Relaxed point defects in CdCaO4 (P21/c)

Each is one defect in a periodic cell, named by the atoms that it adds and removes. Nearby atoms may have rearranged, and its site needn't be the most stable one. Unless it was free, the lattice is the bulk crystal's, which may come from another functional.

One interstitial Cd atom (Ca16Cd17O64, charge -4), loosely relaxed in r2SCAN:
97
Lattice="-0.0231 0 10.7722 10.6893 0 5.4004 -0.0116 10.7062 5.3861" pbc="T T T"
O 2.305 2.085 2.215
Cd 0.082 2.761 2.635
O 4.943 0.347 3.184
O 3.061 2.815 3.286
O 0.202 2.97 4.861
O 2.149 0.401 5.09
O 7.551 0.511 5.099
O 5.774 3.085 5.069
O 2.396 5.85 5.292
O 3.42 4.793 5.497
Ca 2.426 2.732 5.625
Cd 5.602 5.412 5.559
O 4.825 2.193 5.808
O 0.357 8.006 5.871
O 0.915 4.259 7.156
O 7.511 2.204 7.578
O 7.504 7.262 7.66
O 2.436 8.107 7.679
O 0.332 10.254 7.692
O 2.399 2.013 7.833
O 5.874 4.819 7.764
Ca 2.646 5.486 7.756
Cd 0.079 2.441 7.922
Cd 5.293 2.572 8.028
Cd 5.483 7.981 8.231
Ca 2.645 10.539 8.201
Cd 0.123 7.945 8.253
O 3.135 3.161 8.423
O 10.223 0.543 8.477
O 8.41 2.921 8.536
O 4.9 5.71 8.477
O 4.753 0.403 8.575
Ca 8.058 5.229 8.67
O 3.37 8.37 8.802
O 1.346 6.239 9.451
O 9.597 6.464 9.5
O 7.422 0.269 10.131
O 5.491 3.125 10.302
O 0.514 3.153 10.261
O 2.372 0.585 10.376
O 5.975 8.462 10.472
O 0.378 8.615 10.488
Cd 10.537 0.036 10.716
Ca 7.712 2.428 10.839
Ca 2.921 2.842 10.801
Cd 5.022 5.407 10.804
O 7.197 5.895 10.828
Ca 2.54 7.726 10.838
Cd 5.248 10.612 10.821
Cd 0.147 0.19 10.888
Cd 10.656 5.28 10.891
O 7.972 4.642 11.02
Ca 8.636 7.82 10.966
O 8.59 10.251 10.955
O 10.023 2.157 11.156
O 3.007 10.141 11.232
O 4.928 7.712 11.255
O 5.135 2.129 11.366
O 3.021 5.069 11.444
Cd 0.746 5.346 11.392
O 9.581 6.337 12.708
O 0.181 10.184 12.965
O 5.38 4.761 13.118
O 7.584 8.147 13.093
O 5.671 10.364 13.066
O 7.553 2.244 13.197
Ca 7.547 5.565 13.175
O 2.287 7.519 13.211
Ca 8.014 10.589 13.255
O 0.658 4.848 13.412
Cd 5.373 8.15 13.492
Ca 2.463 10.511 13.508
Cd 5.284 2.559 13.664
Ca 2.907 5.199 13.767
O 8.447 3.243 13.887
O 10.302 0.433 13.981
O 3.223 8.405 13.967
O 5.265 5.916 14.06
O 8.552 8.552 14.154
Cd 10.292 5.028 14.259
O 0.59 8.896 15.464
O 7.71 5.76 15.591
O 5.829 8.373 15.828
Ca 8.034 2.816 16.141
O 8.871 4.994 16.172
Ca 2.616 8.104 16.178
Cd 5.289 10.579 16.179
Ca 8.164 8.037 16.376
O 10.288 2.349 16.529
O 8.258 10.462 16.636
O 4.905 7.575 16.705
O 3.105 10.351 16.65
O 10.446 7.574 16.76
O 5.791 10.234 18.458
O 8.297 8.458 18.782
Cd 10.652 7.769 18.994
Ca 8.04 10.669 19.04

One interstitial Cd atom (Ca16Cd17O64, charge +1, atomic moments summing to 0.9 μB), loosely relaxed in r2SCAN:
97
Lattice="-0.0231 0 10.7722 10.6893 0 5.4004 -0.0116 10.7062 5.3861" pbc="T T T"
O 4.441 0.146 3.119
O 3.09 2.938 3.302
O 5.681 3.088 4.819
O 7.572 0.366 4.881
O 2.162 5.751 4.949
O 0.474 3.109 4.999
O 0.366 8.579 4.969
O 2.283 0.452 5.506
Ca 2.758 2.76 5.622
O 5.034 2.151 5.789
O 3.151 5.043 5.8
O 5.819 4.87 7.49
O 7.633 2.307 7.611
O 0.39 4.938 7.642
O 2.263 7.921 7.599
O 0.739 10.458 7.609
O 2.16 2.293 7.812
Cd 5.413 2.68 8.048
Ca 2.649 5.586 7.981
Cd 5.375 7.955 8.005
Ca 2.671 0.004 8.061
Cd 10.654 2.761 8.138
O 3.196 3.315 8.132
Ca 8.004 5.313 8.096
Ca 8.114 0.101 8.156
O 4.965 0.451 8.406
O 4.987 5.725 8.381
O 10.52 0.473 8.569
O 8.475 3.052 8.584
O 10.209 5.901 8.561
O 3.196 7.74 8.759
Ca 2.354 9.754 9.121
O 2.073 0.702 10.196
O 5.783 3.257 10.171
O 5.775 8.486 10.246
O 0.609 8.564 10.235
O 2.132 5.428 10.263
O 7.636 5.875 10.348
O 7.555 0.456 10.419
O 0.36 3.102 10.372
Ca 2.765 3.072 10.403
Cd 5.305 0.064 10.671
Cd 5.432 5.384 10.675
Ca 7.932 2.734 10.834
Cd 10.664 5.358 10.776
Ca 8.032 8.137 10.758
Cd 5.339 10.654 10.763
Cd 10.652 0.085 10.914
O 10.236 2.288 11.236
O 8.479 4.969 11.173
Ca 2.667 7.565 11.165
O 5.018 7.595 11.169
O 10.294 7.64 11.245
O 3.201 5.25 11.285
O 3.141 9.989 11.253
O 8.437 10.387 11.262
O 4.486 1.961 11.456
Cd 2.811 0.867 12.429
O 2.118 2.893 12.91
O 5.706 4.93 12.97
O 0.317 5.027 13.046
O 7.644 7.673 13.044
O 5.861 10.277 12.995
O 7.489 2.242 13.08
O 0.349 10.288 13.085
Cd 5.271 2.691 13.362
Ca 7.988 5.378 13.412
O 2.104 7.415 13.368
Cd 10.649 8.026 13.426
Cd 5.405 8.058 13.443
Cd 10.626 2.701 13.509
Ca 2.65 5.141 13.556
O 3.149 8.417 13.721
O 10.104 0.451 13.861
O 8.405 3.124 13.856
O 4.913 5.84 13.857
O 10.279 5.83 13.941
O 8.518 8.53 13.897
O 7.547 5.755 15.666
O 5.772 8.542 15.7
Ca 2.621 7.978 15.955
O 2.948 10.251 16.001
Cd 10.608 0.091 16.101
Ca 7.926 2.654 16.101
Cd 5.339 5.373 16.082
Ca 8.043 7.976 16.125
Cd 10.599 5.317 16.189
O 4.903 7.638 16.518
O 10.47 7.678 16.515
O 8.462 10.238 16.528
O 8.411 4.95 16.574
O 10.197 2.264 16.666
O 7.574 7.6 18.378
O 5.466 10.214 18.431
Ca 7.827 10.669 18.749
Cd 10.618 8.079 18.883
O 8.418 8.476 19.238

One interstitial Cd atom (Ca16Cd17O64, charge -3, atomic moments summing to 0.6 μB), loosely relaxed in r2SCAN:
97
Lattice="-0.0231 0 10.7722 10.6893 0 5.4004 -0.0116 10.7062 5.3861" pbc="T T T"
Cd 0.006 0.019 0.025
Ca 2.753 0.139 2.628
O 5.032 0.454 3.149
O 2.127 5.501 4.784
O 5.676 3.222 4.943
O 2.257 0.502 4.952
O 0.487 8.621 4.967
O 7.446 0.428 5.236
O 0.433 3.14 5.392
Cd 0.034 0.122 5.53
Ca 7.926 2.711 5.455
Ca 2.738 2.875 5.5
Ca 2.513 7.715 5.591
O 4.964 2.151 5.711
O 3.024 5.274 5.965
O 9.68 1.692 6.299
O 0.092 5 7.484
O 5.704 4.962 7.643
Ca 8.16 0.079 7.655
O 2.307 1.978 7.665
O 7.471 2.326 7.727
O 0.501 10.323 7.758
Cd 5.357 2.675 7.903
O 3.189 3.156 7.903
O 2.227 7.616 8.01
Ca 8.118 5.302 8.058
Cd 5.333 7.926 8.073
Cd 0.059 2.659 8.172
Ca 2.267 5.263 8.38
O 4.865 0.433 8.535
O 4.721 5.718 8.495
O 3.225 8.616 8.494
O 10.231 0.253 8.725
Cd 10.417 2.626 8.687
O 8.227 3.071 8.759
O 9.616 6.459 9.129
O 1.157 3.595 9.778
O 7.562 0.159 10.098
Ca 3.248 2.63 10.224
O 5.558 3.115 10.207
O 7.385 5.609 10.344
O 5.862 8.384 10.303
O 2.296 0.467 10.414
O 0.282 8.591 10.403
Ca 8.287 7.742 10.471
Cd 10.538 5.327 10.632
O 2.367 5.936 10.674
Ca 2.58 8.17 10.663
Cd -0.001 5.363 10.822
Cd 5.302 5.449 10.802
O 8.392 10.013 10.776
Cd 5.268 10.554 10.766
Ca 7.736 2.398 10.914
O 3.223 4.819 11.121
O 8.247 4.747 11.196
O 4.862 7.685 11.181
O 3.097 10.349 11.246
O 5.347 2.064 11.256
O 10.094 2.254 11.436
O 10.652 7.655 11.385
Cd 0.829 2.754 11.72
O 2.848 2.293 12.622
O 0.358 4.608 12.881
O 7.641 7.573 12.867
O 2.231 7.846 13.006
O 5.824 4.943 13.065
O 0.378 10.218 13.091
O 5.714 10.262 13.056
O 7.526 2.324 13.236
Ca 2.487 5.397 13.257
Cd 5.437 7.964 13.431
Cd 5.29 2.756 13.492
Ca 8.165 5.342 13.473
Cd 10.637 8.192 13.57
Ca 2.668 10.387 13.564
Ca 7.924 0.082 13.72
O 8.392 8.489 13.794
O 10.257 0.429 13.942
O 3.089 3.125 13.854
O 4.861 5.776 13.858
O 8.515 3.086 14.046
O 10.396 5.961 13.987
O 3.187 8.197 14.111
O 7.522 5.922 15.686
O 5.784 8.379 15.708
Cd 5.325 10.532 16.107
Cd 5.303 5.46 16.16
Ca 8.088 8.309 16.194
O 8.41 4.997 16.471
O 3.089 10.135 16.536
O 4.835 7.627 16.568
O 10.287 7.568 16.656
O 8.381 10.638 16.716
O 7.436 7.505 18.291
O 5.738 10.241 18.381
Cd 10.619 7.984 18.894
O 8.238 8.59 18.907

One interstitial Cd atom (Ca16Cd17O64, charge -5, atomic moments summing to 0.9 μB), loosely relaxed in r2SCAN:
97
Lattice="-0.0231 0 10.7722 10.6893 0 5.4004 -0.0116 10.7062 5.3861" pbc="T T T"
O 2.311 2.063 2.227
Cd 0.063 2.726 2.611
O 4.883 0.301 3.216
O 3.064 2.82 3.28
O 0.213 2.942 4.818
O 2.182 0.381 5.098
O 7.564 0.549 5.102
O 5.734 3.077 5.071
O 2.428 5.875 5.251
Cd -0.006 5.282 5.396
O 3.425 4.797 5.465
Ca 2.407 2.734 5.639
Cd 5.598 5.395 5.587
O 4.807 2.2 5.85
O 0.354 8.021 5.825
O 0.971 4.24 7.043
O 7.538 2.23 7.516
O 0.322 10.235 7.649
Ca 2.643 5.5 7.721
O 7.467 7.328 7.743
O 2.4 8.08 7.662
O 5.871 4.86 7.801
O 2.381 2.043 7.879
Cd 0.029 2.449 7.916
Cd 5.342 2.61 8.06
Cd 0.083 7.971 8.224
Ca 2.619 10.515 8.201
Cd 5.436 7.966 8.275
O 3.147 3.185 8.445
O 10.244 0.507 8.482
Ca 8.139 5.198 8.5
O 4.855 5.712 8.49
O 4.796 0.434 8.592
O 8.423 2.853 8.553
O 3.306 8.333 8.811
O 1.312 6.195 9.449
O 9.616 6.485 9.429
O 7.435 0.272 10.168
O 5.589 3.102 10.34
O 0.487 3.174 10.302
O 2.346 0.603 10.381
O 5.96 8.468 10.499
O 0.441 8.574 10.46
Cd 0.104 0.186 10.831
Ca 2.798 2.891 10.802
Cd 5.038 5.356 10.799
O 7.216 5.865 10.777
Cd 5.27 10.641 10.842
Ca 7.806 2.428 10.886
O 8.044 4.644 10.92
Ca 2.564 7.627 10.859
Ca 8.599 7.808 10.91
O 8.571 10.263 10.975
O 10.106 2.095 11.141
O 3.033 10.115 11.242
O 4.93 2.157 11.294
O 4.939 7.673 11.268
O 2.991 5.13 11.422
Cd 0.587 5.343 11.405
O 9.582 6.395 12.614
O 0.279 10.185 12.965
O 7.329 2.104 13.092
O 5.352 4.781 13.122
Ca 7.602 5.427 13.119
O 7.604 8.188 13.08
O 5.681 10.353 13.088
O 2.296 7.508 13.226
Ca 8.019 10.616 13.276
O 0.711 4.788 13.418
Cd 5.409 8.128 13.493
Ca 2.538 10.542 13.513
Ca 7.944 0.018 13.633
Cd 5.262 2.526 13.623
Ca 2.932 5.198 13.743
O 10.25 0.395 13.909
O 3.245 8.409 13.948
O 8.798 3.57 13.951
Cd 10.359 5.064 14.148
O 5.405 5.919 14.092
O 8.524 8.541 14.202
O 0.631 8.922 15.435
O 7.773 5.641 15.815
O 5.803 8.396 15.843
Ca 8.041 2.949 16.019
Cd 10.553 10.678 16.109
Ca 2.634 8.123 16.156
Cd 5.293 10.631 16.213
Ca 8.103 7.99 16.426
O 10.256 2.332 16.519
O 3.087 10.364 16.642
O 8.285 10.395 16.627
O 4.901 7.571 16.716
O 10.413 7.593 16.725
O 8.715 5.058 16.849
O 5.699 10.178 18.471
O 8.295 8.505 18.825
Cd 10.65 7.842 18.967

One interstitial O atom (Ca16Cd16O65, charge -2), loosely relaxed in r2SCAN:
97
Lattice="-0.0231 0 10.7722 10.6893 0 5.4004 -0.0116 10.7062 5.3861" pbc="T T T"
Cd 0.069 2.672 2.6
O 2.422 1.998 2.653
O 5.038 0.449 3.152
O 5.773 3.069 4.924
O 0.326 3.18 4.887
O 2.284 0.24 4.951
O 7.573 0.412 5.023
O 0.476 8.532 5.041
Ca 2.621 2.562 5.138
O 2.209 5.757 5.059
Ca 8.009 2.67 5.477
O 3.142 4.802 5.729
O 4.884 2.203 5.767
O 2.192 2.4 7.47
O 5.828 4.876 7.571
O 2.318 7.687 7.604
O 7.503 2.11 7.696
O 0.359 4.893 7.667
O 7.559 7.587 7.708
O 0.431 10.273 7.689
Cd 5.281 2.689 8.028
Ca 2.666 5.293 7.952
Ca 8.15 5.359 8.029
Ca 2.66 0.201 8.142
Cd 5.363 7.975 8.089
Ca 2.782 10.485 8.058
O 10.492 5.528 8.206
Cd 0.082 8.015 8.201
O 8.492 3.071 8.277
O 4.951 5.723 8.445
O 4.953 0.439 8.484
O 10.294 0.486 8.54
O 3.057 2.989 8.55
O 3.202 8.273 8.661
O 9.751 6.47 9.164
O 0.25 2.914 10.089
O 7.578 0.408 10.241
O 2.218 5.714 10.157
O 5.661 3.101 10.292
O 7.494 5.532 10.314
O 5.906 8.48 10.298
O 2.222 0.542 10.436
O 0.454 8.464 10.405
Ca 8.184 7.84 10.525
Ca 7.982 2.727 10.553
Cd 5.341 0.042 10.722
Cd 0.012 10.699 10.738
Cd 0.007 5.245 10.844
Cd 5.341 5.339 10.762
Cd 5.338 10.643 10.804
Cd 10.669 5.401 10.869
Ca 2.72 7.858 10.939
Ca 2.481 2.913 11.006
O 10.232 2.223 11.135
O 8.473 10.149 11.09
O 4.816 2.239 11.175
O 3.193 5.413 11.239
O 5.065 7.614 11.177
O 8.44 4.91 11.285
O 3.131 10.192 11.302
O 10.371 7.726 11.416
O 1.12 4.114 12.269
O 7.468 2.408 12.822
O 7.635 7.641 12.943
O 5.785 10.242 13.039
O 0.438 10.309 12.972
O 5.74 4.985 13.062
Cd 10.612 2.628 13.332
O 2.165 7.677 13.253
Cd 5.327 2.722 13.409
Cd 5.396 7.996 13.446
Ca 8.072 10.546 13.362
Ca 7.89 0.222 13.481
Ca 8.035 5.349 13.537
Ca 2.376 5.354 13.486
O 3.2 3.194 13.793
O 3.179 8.613 13.831
O 10.224 0.397 13.862
O 8.35 2.974 13.889
O 4.785 5.816 13.871
O 10.295 5.788 13.998
O 8.49 8.318 13.976
O 7.481 5.879 15.738
O 5.768 8.473 15.719
Ca 2.693 8.035 16.033
Cd 5.294 5.328 16.095
Cd -0.002 10.689 16.152
Ca 8.04 8.106 16.267
O 10.175 2.103 16.478
O 8.403 4.962 16.477
O 3.117 10.284 16.519
O 4.923 7.591 16.591
O 8.448 10.4 16.606
O 10.323 7.541 16.655
O 5.683 10.226 18.347
Cd 10.63 8.177 18.874
O 8.335 8.706 19.051

One interstitial O atom (Ca16Cd16O65, charge -4), loosely relaxed in r2SCAN:
97
Lattice="-0.0231 0 10.7722 10.6893 0 5.4004 -0.0116 10.7062 5.3861" pbc="T T T"
Cd 0.084 0.09 0.126
Cd 0.015 2.498 2.469
Ca 2.503 0.18 2.747
O 2.527 2.74 2.708
O 4.909 0.464 3.089
O 3.434 3.435 3.701
O 7.554 0.525 4.93
O 2.215 5.899 4.859
O 0.338 8.518 5.003
O 2.173 0.516 5.106
O 5.649 3.047 5.113
Cd 5.31 0.133 5.323
Cd 5.213 5.301 5.309
Cd 0.014 5.358 5.453
Ca 2.266 2.909 5.639
O 4.68 2.258 5.925
O 3.126 5.284 5.861
O 0.958 4.283 7.011
O 7.446 2.472 7.408
O 5.743 4.998 7.66
O 7.578 7.542 7.673
O 2.166 7.668 7.678
O 2.415 2.054 7.921
O 0.28 9.964 7.877
Cd 5.329 8.039 8.029
Ca 7.892 0.235 8.086
Cd 0.1 2.689 8.119
Cd 5.293 2.765 8.09
Ca 2.475 5.371 8.099
Ca 8.066 5.199 8.178
O 8.42 2.806 8.492
O 4.824 5.831 8.502
O 8.453 8.421 8.513
O 3.106 8.537 8.458
O 10.143 0.25 8.619
O 5.102 0.477 8.575
O 3.15 3.159 8.599
O 10.283 5.795 8.611
O 10.611 2.99 10.137
O 5.918 3.078 10.349
O 0.41 3.206 10.292
O 7.461 5.913 10.316
O 5.706 8.544 10.291
O 2.228 5.734 10.426
O 7.67 0.394 10.459
O 0.443 8.375 10.476
Cd 5.288 5.301 10.712
Ca 2.714 7.983 10.681
Ca 2.635 2.417 10.785
Ca 7.974 8.158 10.781
Ca 8.228 2.658 10.866
O 8.396 4.975 11.005
O 3.122 10.225 11.055
O 10.402 2.004 11.246
O 4.997 2.244 11.191
O 3.127 4.786 11.153
O 4.957 7.598 11.182
O 10.194 7.576 11.214
O 8.441 10.419 11.203
O 1.333 1.319 12.071
O 2.227 7.546 12.949
O 5.66 10.247 12.936
O 0.179 4.849 12.986
O 5.744 4.9 12.951
O 7.515 7.674 13.018
O 7.473 2.182 13.07
O 0.463 10.262 13.085
Ca 8.032 5.421 13.292
Ca 2.838 10.563 13.338
Ca 2.548 5.202 13.406
Cd 5.253 2.711 13.49
Cd 5.339 8.003 13.46
O 8.493 3.156 13.581
Cd 10.516 7.886 13.571
Cd 0.03 8.024 13.569
O 4.891 5.801 13.785
O 3.136 8.298 13.86
O 8.236 8.649 13.893
O 10.361 0.458 13.992
O 9.926 5.969 14.169
O 7.362 5.486 15.553
O 2.503 10.541 15.562
O 5.824 8.462 15.69
Ca 7.861 2.944 15.888
Cd 10.624 5.382 16.115
Ca 8.043 7.733 16.084
Ca 2.661 8.161 16.187
Cd 10.649 10.532 16.175
Cd 5.47 10.692 16.227
O 9.962 2.465 16.309
O 4.965 7.591 16.553
O 8.418 10.077 16.627
O 8.308 5.152 16.651
O 10.266 7.599 16.803
O 3.346 10.311 16.762
O 5.826 10.294 18.499
Ca 8.108 10.684 18.868

One interstitial O atom (Ca16Cd16O65, charge -1, atomic moments summing to 0.9 μB), loosely relaxed in r2SCAN:
97
Lattice="-0.0231 0 10.7722 10.6893 0 5.4004 -0.0116 10.7062 5.3861" pbc="T T T"
O 2.393 1.999 2.621
Cd 0.071 2.651 2.601
O 5.03 0.454 3.149
O 5.744 3.09 4.925
O 0.345 3.181 4.874
O 2.271 0.271 4.952
O 7.572 0.413 5.021
O 2.198 5.741 5.002
O 0.454 8.505 5.037
Ca 2.636 2.584 5.158
Cd 0.02 10.661 5.387
Ca 7.967 2.678 5.465
Cd -0.001 5.39 5.505
O 3.126 4.834 5.739
O 4.891 2.211 5.786
O 2.182 2.401 7.501
O 5.821 4.874 7.572
O 2.293 7.667 7.599
O 7.515 2.13 7.704
O 0.38 4.892 7.702
O 7.59 7.607 7.722
O 0.425 10.273 7.676
Cd 5.284 2.688 8.039
Ca 2.691 5.306 7.983
Ca 8.128 5.359 8.027
Ca 2.675 0.182 8.132
O 10.528 5.477 8.088
Cd 5.377 7.98 8.086
Ca 2.781 10.476 8.068
Cd 0.071 8.015 8.183
O 8.506 3.07 8.309
O 4.959 0.446 8.494
O 10.286 0.476 8.52
O 4.968 5.732 8.455
O 3.055 3.001 8.564
O 3.193 8.257 8.639
O 9.893 6.38 9.09
O 0.253 2.922 10.139
O 2.188 5.73 10.178
O 7.583 0.4 10.278
O 5.674 3.115 10.293
O 7.53 5.575 10.316
O 5.871 8.494 10.298
O 2.206 0.526 10.421
O 0.449 8.477 10.391
Ca 7.979 2.72 10.579
Ca 8.127 7.879 10.6
Cd 5.34 0.024 10.729
Cd 0.011 10.704 10.731
Cd 5.358 5.356 10.76
Cd 5.33 10.658 10.798
Cd -0.01 5.305 10.851
Ca 2.722 7.882 10.922
Ca 2.571 2.855 10.995
O 10.247 2.237 11.122
O 8.48 10.189 11.124
O 4.866 2.23 11.184
O 3.194 5.357 11.209
O 5.055 7.613 11.182
O 8.459 4.919 11.279
O 3.12 10.207 11.286
O 10.346 7.69 11.384
O 1.081 4.029 12.17
O 7.503 2.411 12.858
O 7.617 7.644 12.964
O 5.766 10.239 13.036
O 0.428 10.349 12.988
O 5.721 4.979 13.05
O 2.144 7.663 13.214
Cd 10.612 2.651 13.333
Cd 5.336 2.72 13.419
Ca 2.383 5.34 13.431
Cd 5.368 7.994 13.449
Ca 8.045 10.561 13.394
Ca 7.9 0.205 13.484
Ca 8.008 5.353 13.533
O 3.186 3.179 13.775
O 3.145 8.586 13.827
O 10.254 0.456 13.886
O 8.385 3.011 13.904
O 4.776 5.807 13.869
O 10.281 5.787 13.996
O 8.496 8.33 13.964
O 7.483 5.854 15.746
O 5.75 8.47 15.71
Ca 2.687 8.017 16.045
Cd 5.286 5.339 16.094
Ca 8.022 8.091 16.248
O 10.181 2.109 16.443
O 8.41 4.951 16.492
O 3.104 10.288 16.524
O 4.925 7.587 16.596
O 8.466 10.376 16.617
O 10.309 7.577 16.651
O 5.68 10.228 18.354
Cd 10.628 8.211 18.874
O 8.368 8.677 19.145

One interstitial O atom (Ca16Cd16O65, charge -3, atomic moments summing to 0.9 μB), loosely relaxed in r2SCAN:
97
Lattice="-0.0231 0 10.7722 10.6893 0 5.4004 -0.0116 10.7062 5.3861" pbc="T T T"
O 1.24 1.162 1.37
O 2.478 2.671 2.633
Ca 2.578 0.175 2.797
O 4.939 0.48 3.088
O 3.377 3.368 3.622
O 2.213 5.906 4.834
O 7.557 0.533 4.93
O 0.338 8.521 5.008
O 2.157 0.545 5.115
O 5.628 3.064 5.107
Cd 5.323 0.151 5.316
Cd 5.219 5.322 5.316
Cd 0.019 5.371 5.436
Ca 2.27 2.933 5.651
O 3.124 5.303 5.847
O 4.669 2.273 5.929
O 0.947 4.301 7.004
O 7.432 2.524 7.397
O 5.722 5.009 7.657
O 7.595 7.55 7.671
O 2.115 7.687 7.665
O 2.396 2.045 7.921
Cd 10.682 2.524 7.876
O 0.221 10.075 7.912
Cd 5.337 8.023 8.031
Ca 7.808 0.274 8.09
Cd 0.107 2.707 8.119
Cd 5.268 2.79 8.102
Ca 2.471 5.377 8.101
Ca 8.032 5.187 8.187
O 3.082 8.519 8.45
O 8.422 2.78 8.491
O 4.81 5.837 8.509
O 8.477 8.408 8.525
O 5.17 0.501 8.587
O 3.117 3.135 8.638
O 10.259 5.774 8.575
O 10.1 0.211 8.683
O 10.621 2.982 10.127
O 0.439 3.154 10.335
O 7.452 5.923 10.338
O 5.687 8.551 10.287
O 5.914 3.069 10.357
O 0.454 8.415 10.409
O 7.698 0.377 10.472
O 2.241 5.73 10.452
Cd 5.277 5.289 10.717
Ca 2.727 7.986 10.697
Cd -0.008 0.096 10.779
Ca 2.628 2.304 10.818
Ca 7.951 8.17 10.79
Ca 8.223 2.652 10.878
Cd -0.015 10.545 10.889
O 8.408 4.969 10.975
O 3.124 10.241 11.006
O 3.126 4.733 11.132
O 10.397 2.013 11.24
O 5 2.229 11.199
O 4.972 7.595 11.197
O 10.19 7.602 11.24
O 8.42 10.429 11.229
O 5.614 10.233 12.923
O 0.213 4.844 12.978
O 5.751 4.898 12.957
O 2.243 7.566 12.969
O 7.541 7.688 13.045
O 7.493 2.186 13.096
O 0.524 10.25 13.129
Ca 8.05 5.424 13.273
Ca 2.919 10.564 13.32
Ca 2.557 5.206 13.372
Cd 5.277 2.723 13.49
Cd 5.352 7.976 13.472
O 8.52 3.167 13.571
Cd 10.531 7.893 13.555
Cd 0.038 8.005 13.559
O 4.882 5.78 13.792
O 10.345 0.463 13.936
O 3.158 8.31 13.88
O 8.304 8.675 13.865
O 9.922 5.991 14.198
O 7.37 5.444 15.544
O 2.483 10.593 15.545
O 5.854 8.461 15.693
Ca 7.861 2.972 15.878
Cd 10.637 5.363 16.116
Ca 8.075 7.709 16.062
Ca 2.661 8.175 16.183
Cd 5.493 10.681 16.234
O 9.957 2.438 16.321
O 4.974 7.605 16.549
O 8.45 10.058 16.632
O 8.322 5.182 16.661
O 3.336 10.359 16.741
O 10.32 7.62 16.758
O 5.812 10.274 18.495
Ca 8.078 10.667 18.86

Ca in place of one Cd atom (Ca17Cd15O64, charge -2), relaxed in r2SCAN:
96
Lattice="-0.0231 0 10.7722 10.6893 0 5.4004 -0.0116 10.7062 5.3861" pbc="T T T"
Ca 2.593 0.034 2.693
Cd 0.024 2.709 2.796
O 4.894 0.374 3.122
O 3.157 2.975 3.267
O 2.211 5.731 4.937
O 0.352 8.47 4.938
O 2.264 0.406 4.962
O 5.837 3.062 4.97
O 0.444 3.175 4.976
Cd 5.38 5.289 5.403
Ca 2.666 2.649 5.536
O 4.959 2.218 5.84
O 3.126 4.937 5.814
O 7.638 2.292 7.585
O 0.367 4.85 7.597
O 2.175 7.658 7.59
O 0.32 10.269 7.604
O 5.74 4.892 7.653
O 7.466 7.455 7.664
O 2.194 2.259 7.786
Ca 8.049 5.202 7.992
Cd 5.429 2.63 8.083
Ca 2.606 5.406 8.064
Cd 5.278 8.031 8.074
Ca 8.116 0.026 8.206
O 3.189 3.171 8.431
O 4.876 5.777 8.487
O 10.259 5.848 8.524
O 3.046 8.436 8.526
O 4.89 0.44 8.551
O 8.457 2.983 8.64
O 10.406 0.451 8.658
O 7.547 5.873 10.228
O 0.344 8.395 10.213
O 5.776 3.125 10.349
O 2.204 5.765 10.337
O 5.632 8.418 10.335
O 7.444 10.689 10.302
O 2.295 0.408 10.359
O 7.494 0.538 10.391
O 0.463 3.153 10.459
Ca -0.014 0.093 10.649
Ca 7.969 8.195 10.61
Ca 2.699 2.695 10.679
Cd 5.36 5.372 10.725
Cd 5.326 0 10.802
Cd 10.64 5.391 10.765
Ca 2.575 8.038 10.839
Cd 5.301 10.679 10.806
Cd 0.044 10.639 10.919
Ca 8.044 2.767 10.972
O 10.339 2.234 11.225
O 4.92 2.256 11.217
O 3.133 4.944 11.168
O 8.395 5.08 11.171
O 4.829 7.537 11.231
O 10.207 7.588 11.211
O 3.146 10.287 11.208
O 8.464 10.371 11.337
O 7.489 7.768 12.88
O 0.504 10.083 12.944
O 2.252 2.358 13.003
O 5.67 4.899 12.999
O 7.422 2.185 13.112
O 0.399 4.952 13.054
O 2.297 7.441 13.102
O 5.792 10.307 13.097
Cd 0.048 8.042 13.401
Cd 10.62 8.032 13.412
Ca 2.572 10.667 13.445
Cd 5.296 2.636 13.5
Cd 10.598 2.645 13.522
O 8.242 3.343 13.537
Ca 2.719 5.201 13.46
Ca 7.918 5.561 13.461
Cd 5.315 8.072 13.453
O 4.957 5.821 13.942
O 10.262 5.769 13.873
O 8.375 8.346 13.935
O 3.122 8.429 13.851
O 9.571 1.13 14.517
O 5.737 8.448 15.73
Ca 8.179 2.372 15.835
O 7.56 5.754 15.774
Ca 2.623 8.003 16.089
Cd 10.652 5.308 16.161
Ca 7.999 8.009 16.252
O 8.422 10.296 16.448
O 8.441 4.769 16.477
O 10.26 7.509 16.532
O 4.888 7.555 16.583
O 3.122 10.244 16.622
O 10.354 2.343 16.821
O 5.766 10.243 18.43
Ca 8.139 10.683 18.777
O 8.434 8.371 19.076
